Relaxed structures: P63mc PbI2(0001) [4H polytype] on P-3m1 HfS2(0001)

7 cells of PbI2(0001) on 12 of HfS2(0001), with [5-4-10] along [1-100]; the film is strained by +4.0% and +4.0% in the plane and −4.5% along its normal. The learned potential PET-MAD placed the film on the substrate, for up to three pairs of terminations. DFT then relaxed up to 6 Å on each side of the interface, with the rest of the substrate held and the rest of the film rigid, and the same atoms of each slab alone.

The interface (48 Hf, 56 I, 28 Pb and 96 S atoms), relaxed in r2SCAN+rVV10:
228
Lattice="0 12.5741 0 -10.8895 -6.287 0 0 0 61.44" pbc="T T F"
S -7.261 -2.104 6.807
S -9.076 1.04 6.807
S -5.446 1.04 6.807
S -1.817 1.04 6.807
S -7.261 4.183 6.807
S -3.631 4.183 6.807
S -0.002 4.183 6.807
S -9.076 7.327 6.807
S -5.446 7.327 6.807
S -1.817 7.327 6.807
S -3.631 10.47 6.807
S -0.002 10.47 6.807
Hf -9.08 -3.157 8.243
Hf -7.265 -0.014 8.243
Hf -3.635 -0.014 8.243
Hf -9.08 3.13 8.243
Hf -5.45 3.13 8.243
Hf -1.82 3.13 8.243
Hf -7.265 6.273 8.243
Hf -3.635 6.273 8.243
Hf -0.005 6.273 8.243
Hf -5.45 9.417 8.243
Hf -1.82 9.417 8.243
Hf -0.005 12.56 8.243
S -9.078 -1.055 9.678
S -5.448 -1.055 9.678
S -7.263 2.088 9.678
S -3.633 2.088 9.678
S -0.003 2.088 9.678
S -9.078 5.232 9.678
S -5.448 5.232 9.678
S -1.818 5.232 9.678
S -7.263 8.375 9.678
S -3.633 8.375 9.678
S -0.003 8.375 9.678
S -1.818 11.519 9.678
S -9.075 -5.239 12.689
S -7.26 -2.096 12.689
S -3.63 -2.096 12.689
S -9.075 1.048 12.689
S -5.445 1.048 12.689
S -1.815 1.048 12.689
S -7.26 4.191 12.689
S -3.63 4.191 12.689
S 0 4.191 12.689
S -5.445 7.335 12.689
S -1.815 7.335 12.689
S 0 10.478 12.689
Hf -9.075 -3.143 14.124
Hf -5.445 -3.143 14.124
Hf -7.26 0 14.124
Hf -3.63 0 14.124
Hf 0 0 14.124
Hf -9.075 3.143 14.124
Hf -5.445 3.143 14.124
Hf -1.815 3.144 14.124
Hf -7.26 6.287 14.124
Hf -3.63 6.287 14.124
Hf 0 6.287 14.124
Hf -1.815 9.431 14.124
S -7.26 -4.191 15.56
S -9.075 -1.048 15.56
S -5.445 -1.048 15.56
S -1.815 -1.048 15.56
S -7.26 2.096 15.56
S -3.63 2.096 15.56
S 0 2.096 15.56
S -9.075 5.239 15.56
S -5.445 5.239 15.56
S -1.815 5.239 15.56
S -3.63 8.383 15.56
S 0 8.383 15.56
S -9.075 -5.239 18.574
S -7.26 -2.096 18.574
S -3.63 -2.096 18.574
S -9.075 1.048 18.574
S -5.445 1.048 18.574
S -1.815 1.048 18.574
S -7.26 4.191 18.574
S -3.63 4.191 18.574
S 0 4.191 18.574
S -5.445 7.335 18.574
S -1.815 7.335 18.574
S 0 10.478 18.574
Hf -9.075 -3.143 20.01
Hf -5.445 -3.143 20.01
Hf -7.26 0 20.01
Hf -3.63 0 20.01
Hf 0 0 20.01
Hf -9.075 3.143 20.01
Hf -5.445 3.143 20.01
Hf -1.815 3.144 20.01
Hf -7.26 6.287 20.01
Hf -3.63 6.287 20.01
Hf 0 6.287 20.01
Hf -1.815 9.431 20.01
S -7.26 -4.191 21.445
S -9.075 -1.048 21.445
S -5.445 -1.048 21.445
S -1.815 -1.048 21.445
S -7.26 2.096 21.445
S -3.63 2.096 21.445
S 0 2.096 21.445
S -9.075 5.239 21.445
S -5.445 5.239 21.445
S -1.815 5.239 21.445
S -3.63 8.383 21.445
S 0 8.383 21.445
S -10.888 -2.069 24.41
S -7.24 -2.076 24.446
S -1.836 1.047 24.409
S -3.656 4.213 24.443
S -9.061 7.33 24.412
S -0.003 10.458 24.445
S -3.636 -2.097 24.459
S -9.067 1.06 24.464
S -5.459 1.061 24.462
S -7.264 4.188 24.464
S -5.441 7.344 24.461
S -1.823 7.348 24.459
Hf -9.076 -3.14 25.835
Hf -0.006 0.007 25.832
Hf -1.816 3.153 25.83
Hf -5.449 -3.139 25.904
Hf -7.262 0.006 25.912
Hf -3.636 0.009 25.88
Hf -9.079 3.15 25.911
Hf -5.447 3.151 25.909
Hf -7.263 6.29 25.884
Hf -3.631 6.294 25.902
Hf 0 6.295 25.882
Hf -1.82 9.439 25.902
S -0.005 2.103 27.249
S -7.286 -4.186 27.31
S -9.083 -1.067 27.311
S -5.439 -1.038 27.343
S -1.808 -1.019 27.305
S -3.606 2.112 27.306
S -1.804 5.226 27.305
S -9.099 5.264 27.311
S -5.452 5.251 27.343
S -0.006 8.383 27.343
S -7.262 2.104 27.358
S -3.632 8.39 27.351
I -10.852 -4.146 30.817
I -6.166 -3.234 30.771
I -9.306 0.38 30.77
I -4.665 1.217 30.776
I -7.711 4.821 30.774
I -3.104 5.744 30.774
I -1.515 10.191 30.773
Pb -8.773 -2.334 32.545
Pb -4.114 -1.462 32.548
Pb -2.576 3.035 32.546
Pb -10.327 5.718 32.547
Pb -5.664 6.634 32.548
Pb -1.009 7.53 32.55
Pb -7.228 2.139 32.553
I -6.698 -0.56 34.322
I -2.028 0.347 34.306
I -9.828 3.035 34.323
I -5.149 3.943 34.321
I -0.488 4.817 34.305
I -8.273 7.54 34.304
I -3.595 8.426 34.325
I -10.856 -4.147 37.539
I -6.19 -3.249 37.539
I -9.301 0.344 37.539
I -4.634 1.242 37.539
I -7.745 4.834 37.539
I -3.078 5.732 37.539
I -1.523 10.223 37.539
Pb -6.707 -0.553 39.314
Pb -2.04 0.345 39.314
Pb -9.818 3.04 39.314
Pb -5.151 3.938 39.314
Pb -0.484 4.836 39.314
Pb -8.263 7.531 39.314
Pb -3.596 8.429 39.314
I -8.78 -2.351 41.086
I -4.114 -1.453 41.086
I -7.225 2.14 41.086
I -2.558 3.038 41.086
I -10.336 5.732 41.086
I -5.669 6.631 41.086
I -1.002 7.529 41.086
I -10.852 -4.137 44.283
I -6.185 -3.239 44.283
I -9.297 0.354 44.283
I -4.63 1.252 44.283
I -7.741 4.845 44.283
I -3.074 5.743 44.283
I -1.518 10.233 44.283
Pb -8.778 -2.339 46.059
Pb -4.111 -1.441 46.059
Pb -7.222 2.152 46.059
Pb -2.555 3.05 46.059
Pb -10.333 5.744 46.059
Pb -5.666 6.642 46.059
Pb -0.999 7.541 46.059
I -6.703 -0.544 47.829
I -2.037 0.354 47.829
I -9.815 3.048 47.829
I -5.148 3.947 47.829
I -0.481 4.845 47.829
I -8.259 7.539 47.829
I -3.592 8.437 47.829
I -10.849 -4.137 51.069
I -6.182 -3.239 51.069
I -9.294 0.354 51.069
I -4.627 1.252 51.069
I -7.738 4.845 51.069
I -3.071 5.743 51.069
I -1.515 10.233 51.069
Pb -6.701 -0.545 52.838
Pb -2.034 0.353 52.838
Pb -9.812 3.047 52.838
Pb -5.145 3.946 52.838
Pb -0.478 4.844 52.838
Pb -8.256 7.538 52.838
Pb -3.589 8.436 52.838
I -8.774 -2.342 54.62
I -4.107 -1.443 54.62
I -7.218 2.149 54.62
I -2.551 3.047 54.62
I -10.329 5.742 54.62
I -5.662 6.64 54.62
I -0.996 7.538 54.62

The strained slab of P63mc PbI2(0001) [4H polytype] alone (56 I and 28 Pb atoms), relaxed in r2SCAN+rVV10:
84
Lattice="0 12.5741 0 -10.8895 -6.287 0 0 0 38.4" pbc="T T F"
I -10.86 -4.152 7.268
I -6.193 -3.255 7.268
I -9.303 0.338 7.268
I -4.637 1.236 7.265
I -7.75 4.83 7.265
I -3.083 5.728 7.267
I -1.525 10.217 7.268
Pb -8.787 -2.358 9.049
Pb -4.12 -1.459 9.048
Pb -7.229 2.133 9.049
Pb -2.564 3.032 9.05
Pb -10.342 5.727 9.049
Pb -5.676 6.624 9.049
Pb -1.008 7.521 9.049
I -6.714 -0.559 10.817
I -2.045 0.339 10.817
I -9.824 3.034 10.815
I -5.158 3.932 10.821
I -0.49 4.83 10.819
I -8.269 7.525 10.82
I -3.603 8.423 10.816
I -10.862 -4.147 14.054
I -6.196 -3.249 14.054
I -9.307 0.344 14.054
I -4.64 1.242 14.054
I -7.751 4.834 14.054
I -3.084 5.732 14.054
I -1.529 10.223 14.054
Pb -6.713 -0.553 15.829
Pb -2.046 0.345 15.829
Pb -9.824 3.04 15.829
Pb -5.157 3.938 15.829
Pb -0.49 4.836 15.829
Pb -8.268 7.53 15.829
Pb -3.602 8.428 15.829
I -8.786 -2.351 17.601
I -4.12 -1.453 17.601
I -7.231 2.14 17.601
I -2.564 3.038 17.601
I -10.342 5.732 17.601
I -5.675 6.63 17.601
I -1.008 7.529 17.601
I -10.858 -4.137 20.798
I -6.191 -3.239 20.798
I -9.303 0.354 20.798
I -4.636 1.252 20.798
I -7.747 4.844 20.798
I -3.08 5.743 20.798
I -1.524 10.233 20.798
Pb -8.784 -2.339 22.573
Pb -4.117 -1.441 22.573
Pb -7.228 2.152 22.573
Pb -2.561 3.05 22.573
Pb -10.339 5.744 22.573
Pb -5.672 6.642 22.573
Pb -1.005 7.541 22.573
I -6.709 -0.544 24.344
I -2.042 0.354 24.344
I -9.821 3.048 24.344
I -5.154 3.946 24.344
I -0.487 4.844 24.344
I -8.265 7.539 24.344
I -3.598 8.437 24.344
I -10.855 -4.137 27.584
I -6.188 -3.239 27.584
I -9.299 0.354 27.584
I -4.633 1.252 27.584
I -7.744 4.844 27.584
I -3.077 5.743 27.584
I -1.521 10.233 27.584
Pb -6.706 -0.545 29.353
Pb -2.039 0.353 29.353
Pb -9.818 3.047 29.353
Pb -5.151 3.946 29.353
Pb -0.484 4.844 29.353
Pb -8.262 7.538 29.353
Pb -3.595 8.436 29.353
I -8.78 -2.342 31.135
I -4.113 -1.444 31.135
I -7.224 2.149 31.135
I -2.557 3.047 31.135
I -10.335 5.742 31.135
I -5.668 6.64 31.135
I -1.001 7.538 31.135
